Relaxed surfaces of Sn3As2Sb (P-3m1)

Miller indices refer to the conventional cell with roughly a = 4.1 Å, c = 10.1 Å. A slab's termination, or an adsorbate's site, needn't be the most stable one. Unless it was free, the lattice is the bulk crystal's, which may come from another functional.

A (11-25) slab (16 As, 8 Sb and 24 Sn atoms), relaxed in r2SCAN+rVV10 with the first 18 atoms held:
48
Lattice="7.169 0 0 3.5845 14.4995 0 0 0 25.5936" pbc="T T F"
Sn 5.974 6.324 10.628
Sb 7.169 3.557 10.764
Sn 1.195 0.791 10.901
As 5.974 12.69 11.205
Sn 7.169 10.069 11.489
As 8.364 7.448 11.773
Sn 2.39 4.847 12.078
Sb 3.584 2.081 12.214
Sn 8.364 13.814 12.35
As 9.559 11.213 12.655
Sn 3.584 8.592 12.939
As 4.779 5.971 13.223
Sn 5.974 3.37 13.527
Sb 7.169 0.604 13.664
Sn 4.779 12.337 13.8
As 5.974 9.736 14.104
Sn 7.169 7.115 14.388
As 1.195 4.494 14.673
Sn 3.699 14.319 7.282
As 4.735 11.733 7.522
Sb 6.899 6.492 7.785
Sn 6.052 9.326 8.014
Sn 1.204 3.705 8.086
As 2.329 1.048 8.398
Sn 6.97 12.88 8.642
As 8.385 10.362 8.992
Sn 2.083 7.665 9.155
Sb 3.541 5.022 9.276
Sn 4.733 2.214 9.541
As 9.659 14.119 9.757
Sn 3.589 11.493 10.029
As 4.764 8.908 10.374
Sn 2.333 1.908 15.22
Sb 7.132 13.58 15.2
Sn 8.328 10.824 15.439
As 2.419 8.265 15.524
As 4.744 3.052 15.994
Sn 3.5 5.608 16.029
Sn 6.07 0.533 16.373
Sb 3.634 12.124 16.591
Sn 4.991 9.465 16.672
As 5.913 6.829 16.862
Sn 7.322 4.28 17.23
As 1.066 1.613 17.615
Sn 8.257 7.774 17.838
Sn 5.899 13.536 17.86
Sb 7.294 10.47 18.216
As 2.262 5.504 18.48

A (11-21) slab (24 As, 12 Sb and 36 Sn atoms), relaxed in r2SCAN+rVV10:
72
Lattice="10.9679 0 0 -4.6859 13.5506 0 0 0 26.4471" pbc="T T F"
Sn 6.2 13.234 7.186
As 0.07 4.825 7.429
Sb 2.477 8.361 7.599
As -2.475 11.711 7.697
Sn -0.276 9.943 7.872
Sb 4.516 1.641 7.994
Sn 2.054 3.246 8.244
Sn 7.304 0.02 8.527
Sn 4.813 6.699 8.696
As 7.047 4.898 8.91
Sn 9.456 3.412 9.124
As 4.799 11.793 9.069
Sn 0.781 6.661 9.316
As 0.548 1.279 9.363
Sn 7.107 10.103 9.381
As -1.573 8.274 9.63
Sn -1.704 13.364 9.705
Sb 0.853 11.67 9.977
Sn 3.172 9.735 10.057
Sb 3.116 4.937 10.312
Sn 5.594 3.171 10.378
As 7.785 1.368 10.875
As 5.513 8.151 10.931
Sn 7.773 6.403 11.12
Sn 5.489 13.257 11.318
As -0.868 4.679 11.473
As -3.131 11.546 11.602
Sn -0.893 9.754 11.851
Sn 1.416 3.055 12.047
Sb 1.643 8.134 12.097
Sb 3.892 1.302 12.2
Sn 1.722 13.174 12.501
Sn 4.09 6.476 12.757
As 6.303 4.677 12.913
As 4.01 11.503 12.893
Sn 8.618 3.002 13.161
Sn 6.289 9.739 13.286
As -2.364 8.063 13.534
As -0.071 1.238 13.554
Sn -0.151 6.265 13.69
Sn -2.469 13.117 13.946
Sb 0.047 11.439 14.247
Sb 2.296 4.607 14.35
Sn 2.523 9.686 14.4
Sn 4.832 2.986 14.596
As 7.07 1.194 14.845
As 4.807 8.061 14.974
Sn 4.732 13.034 15.129
Sn 7.134 6.338 15.327
As -1.574 4.59 15.516
As -3.845 11.373 15.572
Sb 0.823 7.803 16.135
Sn -1.655 9.569 16.069
Sn 0.767 3.005 16.39
Sb 3.086 1.071 16.47
Sn 0.957 12.927 16.742
As 5.513 4.467 16.817
Sn 7.8 2.637 17.067
Sn 3.158 6.079 17.131
As 3.391 11.461 17.084
Sn 5.451 9.329 17.323
As 10.108 0.947 17.379
As 7.86 7.842 17.537
Sn -0.874 6.041 17.751
Sn -3.365 12.72 17.92
Sn 1.885 9.495 18.203
Sb -0.576 11.1 18.453
Sn 4.215 2.797 18.575
As 6.414 1.029 18.75
Sb 1.462 4.38 18.848
As 3.869 7.915 19.018
Sn 4.021 13.057 19.261

A (01-13) slab (20 As, 10 Sb and 30 Sn atoms), relaxed in r2SCAN+rVV10 with the first 22 atoms held:
60
Lattice="4.139 0 0 0 29.5839 0 0 0 26.5866" pbc="T T F"
As 0 12.802 11.199
As 2.07 27.594 11.199
Sn 2.07 10.831 11.545
Sn 0 25.623 11.545
Sb 0 8.699 12.063
Sb 2.07 23.491 12.063
Sn 2.07 6.567 12.58
Sn 0 21.359 12.58
As 0 4.596 12.926
As 2.07 19.388 12.926
Sn 2.07 2.606 13.293
Sn 0 17.398 13.293
As 0 0.616 13.66
As 2.07 15.408 13.66
Sn 0 13.437 14.007
Sn 2.07 28.229 14.007
Sb 2.07 11.305 14.524
Sb 0 26.097 14.524
Sn 0 9.173 15.041
Sn 2.07 23.964 15.041
As 2.07 7.202 15.388
As 0 21.994 15.388
Sb 0 3.399 7.118
Sn 0 16.198 7.707
Sn 2.07 1.475 7.83
As 2.07 14.361 7.898
As 0 29.011 8.07
Sn 0 12.233 8.487
Sn 2.07 27.022 8.531
As 2.07 10.225 8.811
As 0 25.007 8.836
Sn 0 8.315 9.155
Sb 0 20.746 9.201
Sn 2.07 22.978 9.239
Sb 2.07 6.051 9.617
Sn 0 3.979 9.966
Sn 2.07 18.886 10.271
As 0 16.874 10.412
As 2.07 1.96 10.52
Sn 2.07 14.792 10.604
Sn 0 0.039 10.8
Sn 0 5.173 15.787
Sn 2.07 20.004 15.982
As 2.07 3.252 16.067
As 0 17.922 16.175
Sn 2.07 15.909 16.315
Sn 0 1.233 16.621
Sb 2.07 28.745 16.969
Sn 2.07 11.818 17.348
Sb 0 14.049 17.386
Sn 0 26.481 17.431
As 0 9.789 17.75
As 2.07 24.57 17.776
Sn 2.07 7.773 18.056
Sn 0 22.562 18.099
As 0 5.784 18.517
As 2.07 20.434 18.689
Sn 2.07 3.737 18.757
Sn 0 18.597 18.879
Sb 0 1.813 19.468

A (12-33) slab (36 As, 18 Sb and 54 Sn atoms), relaxed in r2SCAN+rVV10 with the first 38 atoms held:
108
Lattice="10.9679 0 0 1.562 21.8459 0 0 0 25.6006" pbc="T T F"
Sb 6.265 0.336 10.914
Sb 7.046 11.259 10.914
Sn 4.561 2.811 11.178
Sn 5.342 13.734 11.178
As 3.075 5.27 11.355
As 3.856 16.192 11.355
Sn 1.562 7.73 11.542
Sn 2.343 18.653 11.542
As 11.017 10.191 11.73
As 11.798 21.114 11.73
Sn 8.75 1.727 11.907
Sn 9.531 12.65 11.907
Sb 7.046 4.201 12.171
Sb 7.827 15.124 12.171
Sn 5.342 6.676 12.436
Sn 6.123 17.599 12.436
As 3.856 9.135 12.613
As 4.637 20.058 12.613
Sn 1.562 0.673 12.8
Sn 2.343 11.595 12.8
As 11.017 3.133 12.988
As 11.798 14.056 12.988
Sn 9.531 5.592 13.165
Sn 10.312 16.515 13.165
Sb 7.827 8.067 13.429
Sb 8.608 18.989 13.429
Sn 6.123 10.541 13.694
Sn 6.904 21.464 13.694
As 3.856 2.077 13.871
As 4.637 13 13.871
Sn 2.343 4.538 14.058
Sn 3.124 15.461 14.058
As 0.83 6.998 14.246
As 1.611 17.921 14.246
Sn 10.312 9.457 14.423
Sn 11.093 20.38 14.423
Sb 7.827 1.009 14.687
Sb 8.608 11.932 14.687
Sb 5.997 21.618 6.92
Sn 3.659 13.074 7.474
As 2.45 15.539 7.625
Sb 5.859 3.754 7.692
As 1.724 4.463 7.714
Sn 3.387 2.3 7.788
Sn 11.132 7.155 7.884
As 9.592 9.58 7.908
Sn 11.84 18.072 7.874
As 10.231 20.623 7.892
Sn 6.84 0.927 8.117
Sn 8.109 12.026 8.282
Sb 6.174 14.383 8.283
Sn 3.803 5.864 8.772
Sn 4.509 16.859 8.773
As 2.405 8.354 8.955
As 3.074 19.341 8.968
Sn 11.702 10.827 9.128
Sn 12.376 21.799 9.086
As 9.507 2.506 9.366
As 10.239 13.379 9.358
Sn 7.912 4.823 9.525
Sn 8.682 15.779 9.494
Sn 5.358 20.81 9.648
Sb 6.317 7.41 9.683
Sb 7.021 18.35 9.686
Sn 4.538 9.818 10.066
As 3.133 12.319 10.11
Sn 1.609 14.831 10.094
As 2.351 1.431 10.154
Sn 0.749 3.797 10.251
As 10.265 6.313 10.348
Sn 8.829 8.829 10.389
As 11.02 17.294 10.4
Sn 9.583 19.758 10.368
Sn 6.071 3.433 15.233
As 4.634 5.897 15.201
Sn 6.825 14.361 15.212
As 5.389 16.877 15.252
Sn 3.937 19.394 15.349
As 2.335 21.76 15.446
Sn 3.077 8.36 15.507
As 1.553 10.872 15.491
Sn 11.116 13.373 15.534
Sb 8.632 4.841 15.914
Sb 9.337 15.781 15.918
Sn 10.296 2.381 15.953
Sn 6.971 7.412 16.106
Sn 7.742 18.367 16.076
As 5.415 9.812 16.242
As 6.147 20.685 16.234
Sn 3.278 1.392 16.515
Sn 3.951 12.364 16.472
As 1.612 3.85 16.633
As 2.281 14.837 16.645
Sn 11.145 6.332 16.828
Sn 11.851 17.327 16.829
Sb 9.48 8.808 17.318
Sn 7.545 11.164 17.318
Sn 7.252 0.418 17.484
As 5.423 2.568 17.708
Sn 3.814 5.119 17.727
As 6.062 13.61 17.692
Sn 4.522 16.036 17.716
Sn 12.267 20.891 17.813
As 2.962 18.727 17.886
Sb 9.795 19.437 17.909
As 2.236 7.652 17.975
Sn 1.027 10.117 18.127
Sb 9.657 1.573 18.68

A (01-11) slab (20 As, 10 Sb and 30 Sn atoms), relaxed in r2SCAN+rVV10:
60
Lattice="4.139 0 0 0 21.5418 0 0 0 31.1809" pbc="T T F"
Sn 0 0.064 7.202
As 2.07 1.864 7.673
As 0 12.795 7.9
Sn 0 3.852 8.373
Sb 2.07 6.064 8.53
Sn 2.07 14.405 8.548
Sb 0 16.754 8.538
Sn 0 8.067 9.377
Sn 2.07 18.789 9.439
As 0 20.741 9.829
As 2.07 10.1 10.106
Sn 2.07 1.224 10.361
Sn 0 11.946 10.453
As 0 3.11 11.039
As 2.07 13.995 11.266
Sn 2.07 5.105 11.409
Sn 0 15.894 11.464
Sb 0 7.214 12.166
Sb 2.07 17.982 12.195
Sn 2.07 9.346 12.706
Sn 0 20.134 12.744
As 2.07 0.468 13.293
As 0 11.281 13.431
Sn 0 2.4 13.946
Sn 2.07 13.151 14.043
As 2.07 4.354 14.373
As 0 15.141 14.485
Sn 0 6.219 15.056
Sn 2.07 16.966 15.165
Sb 2.07 8.368 15.59
Sb 0 19.139 15.59
Sn 2.07 21.312 16.016
Sn 0 10.516 16.125
As 0 1.594 16.696
As 2.07 12.381 16.808
Sn 2.07 3.585 17.138
Sn 0 14.335 17.235
As 0 5.454 17.75
As 2.07 16.267 17.888
Sn 0 18.144 18.437
Sn 2.07 7.389 18.475
Sb 0 9.522 19.015
Sb 2.07 20.295 18.986
Sn 0 0.842 19.717
Sn 2.07 11.63 19.772
As 2.07 2.74 19.915
As 0 13.625 20.142
Sn 0 4.789 20.728
Sn 2.07 15.512 20.82
As 2.07 6.635 21.075
As 0 17.536 21.352
Sn 2.07 19.489 21.742
Sn 0 8.669 21.804
Sn 2.07 2.33 22.632
Sb 0 21.523 22.643
Sb 2.07 10.672 22.651
Sn 0 12.884 22.808
As 0 3.94 23.281
As 2.07 14.871 23.507
Sn 0 16.671 23.979

A (12-32) slab (16 As, 8 Sb and 24 Sn atoms), relaxed in r2SCAN+rVV10 with the first 24 atoms held:
48
Lattice="10.9508 0 0 3.1288 10.5122 0 0 0 23.5192" pbc="T T F"
Sn 7.04 0.349 9.796
As 9.386 2.044 9.811
Sn 11.733 3.711 9.834
Sb 3.129 5.605 9.796
Sn 5.475 7.5 9.758
As 7.822 9.167 9.781
Sn 3.129 0.698 11.105
As 5.475 2.393 11.12
Sn 7.822 4.06 11.143
Sb 10.169 5.955 11.105
Sn 12.515 7.849 11.067
As 3.911 9.516 11.09
Sn 10.169 1.048 12.414
As 1.564 2.742 12.429
Sb 6.258 6.304 12.414
Sn 8.604 8.198 12.376
As 10.951 9.865 12.399
Sn 3.911 4.409 12.452
Sn 6.258 1.397 13.723
As 8.604 3.091 13.738
Sb 2.347 6.653 13.723
Sn 4.693 8.547 13.685
As 7.04 10.214 13.708
Sn 10.951 4.758 13.761
Sb 11.116 4.714 7.076
As 6.298 1.362 7.332
Sn 2.32 6.908 7.328
As 4.683 8.452 7.311
Sn 8.567 3.062 7.423
Sn 6.996 10.226 7.415
Sb 7.01 5.29 8.433
Sn 9.593 6.885 8.416
As 2.383 1.723 8.635
Sn 4.8 3.231 8.615
As 11.723 8.812 8.611
Sn 3.241 10.401 8.585
As 10.914 0.023 14.884
Sn 2.235 1.858 14.934
As 4.704 3.447 14.909
Sn 11.626 9.027 14.905
Sn 6.833 5.373 15.103
Sb 9.417 6.969 15.086
Sn 9.43 2.032 16.104
Sn 7.859 9.196 16.096
As 6.999 0.384 16.188
As 11.743 3.807 16.208
Sn 3.155 5.35 16.192
Sb 5.31 7.544 16.444

A (21-32) slab (16 As, 8 Sb and 24 Sn atoms), relaxed in r2SCAN+rVV10:
48
Lattice="10.9508 0 0 -3.1288 10.5122 0 0 0 24.3465" pbc="T T F"
Sb -0.055 5.477 7.202
Sn 6.234 7.084 7.199
As 2.142 1.636 7.331
Sn 3.748 10.478 7.527
Sn 4.452 2.895 8.038
As 8.376 8.54 8.201
As 9.196 1.125 8.622
Sn 0.27 2.981 8.647
Sn 2.139 6.537 8.735
Sb 7.044 4.781 8.849
As 4.289 8.171 8.879
Sn -0.271 10.121 8.947
Sn -1.578 6.432 9.504
As 5.41 0.936 9.698
Sb 3.221 4.349 10.207
Sn 7.132 9.717 10.246
Sn 7.777 2.193 10.652
As 0.743 7.666 10.744
Sn 5.585 5.711 11.18
As 1.581 0.337 11.251
Sb -0.717 3.831 11.338
Sn 3.211 9.05 11.402
Sn 3.957 1.808 11.99
As 7.864 7.346 12.053
As 8.563 0.024 12.293
Sn 1.519 5.562 12.356
Sn -0.865 8.832 12.944
Sb 6.193 3.538 13.009
As 3.895 7.032 13.096
Sn -0.109 1.659 13.167
As 1.604 10.215 13.603
Sn 8.649 5.177 13.694
Sb 2.254 3.02 14.14
Sn 6.165 8.164 14.1
As 0.065 6.434 14.648
Sn 7.054 0.937 14.843
Sn 2.617 7.761 15.4
Sb 9.382 2.588 15.498
As -1.943 9.711 15.468
Sn 3.336 0.832 15.611
Sn 5.206 4.388 15.7
As 7.231 6.244 15.725
As 4.922 9.342 16.146
Sn 1.023 4.474 16.308
Sn -1.402 7.404 16.82
As 3.333 5.733 17.016
Sn 10.192 0.286 17.148
Sb 5.531 1.892 17.144

A (12-33) slab (18 As, 9 Sb and 27 Sn atoms), relaxed in r2SCAN+rVV10 with the first 20 atoms held:
54
Lattice="10.9508 0 0 -0.7822 10.94 0 0 0 25.3361" pbc="T T F"
Sn 1.564 8.101 10.649
Sb 10.169 6.225 10.914
Sn 7.822 4.349 11.178
As 5.475 2.691 11.355
Sn 3.129 1.007 11.542
As 0 10.262 11.73
Sn 8.604 8.605 11.907
Sb 6.258 6.728 12.171
Sn 3.911 4.852 12.436
As 1.564 3.194 12.613
Sn 10.169 1.51 12.8
As 7.04 10.766 12.988
Sn 4.693 9.108 13.165
Sb 2.347 7.232 13.429
Sn 0 5.355 13.694
As 8.604 3.698 13.871
Sn 6.258 2.013 14.058
As 3.911 0.329 14.246
Sn 0.782 9.611 14.423
Sb 9.386 7.735 14.687
Sb -0.097 4.447 6.905
As 6.399 1.429 7.555
Sb 6.737 5.54 7.698
Sn 8.422 3.215 7.772
Sn 2.908 10.473 7.808
Sn 9.505 6.753 8.124
As 0.693 8.688 8.125
Sn 4.843 3.332 8.762
As 2.483 1.737 8.971
Sn -0.748 10.767 9.106
As 7.773 9.289 9.38
Sn 5.548 7.536 9.525
Sn 0.767 3.842 9.621
Sb 3.088 5.723 9.718
Sn 7.041 0.513 10.041
As 9.368 2.258 10.144
As 3.902 9.788 10.303
As 4.684 4.213 15.17
Sn 7.07 5.813 15.19
Sn 2.346 2.506 15.284
As 0.014 0.786 15.482
Sn 7.762 10.167 15.525
Sb 5.472 8.248 15.945
Sn 3.044 6.42 16.142
As 0.799 4.687 16.242
Sn 9.258 3.093 16.515
As 6.989 1.284 16.683
Sn 3.84 10.645 16.814
Sn 10.219 6.699 17.296
Sb 1.452 8.83 17.324
Sn 5.512 3.41 17.674
As 7.888 5.17 17.689
As 3.12 1.723 17.792
Sn 0.764 0.331 18.118

A (01-13) slab (10 As, 5 Sb and 15 Sn atoms), relaxed in r2SCAN+rVV10 with the first 11 atoms held:
30
Lattice="4.139 0 0 -2.0695 14.7919 0 0 0 26.0691" pbc="T T F"
Sn 0 0 10.832
As 0 12.802 11.199
Sn 2.07 10.831 11.545
Sb 0 8.699 12.063
Sn 2.07 6.567 12.58
As 0 4.596 12.926
Sn 2.07 2.606 13.293
As 0 0.616 13.66
Sn 0 13.437 14.007
Sb 2.07 11.305 14.524
Sn 0 9.173 15.041
Sb 0.006 3.343 7.049
Sn 2.075 1.448 7.838
As 2.07 14.231 8.048
Sn 0.005 12.273 8.528
As 2.068 10.249 8.796
Sn 0.004 8.297 9.177
Sb 2.07 6.05 9.641
Sn 0.001 3.944 9.875
As 2.071 1.984 10.546
As 2.074 7.153 15.455
Sn 0.001 5.175 15.689
Sn 0 1.136 16.334
As 2.07 3.114 16.259
Sb 0.002 14.01 17.227
Sn 2.069 11.726 17.372
As -0.001 9.812 17.738
Sn 2.07 7.75 18.155
As -0.001 5.604 18.376
Sn 2.068 3.839 18.937
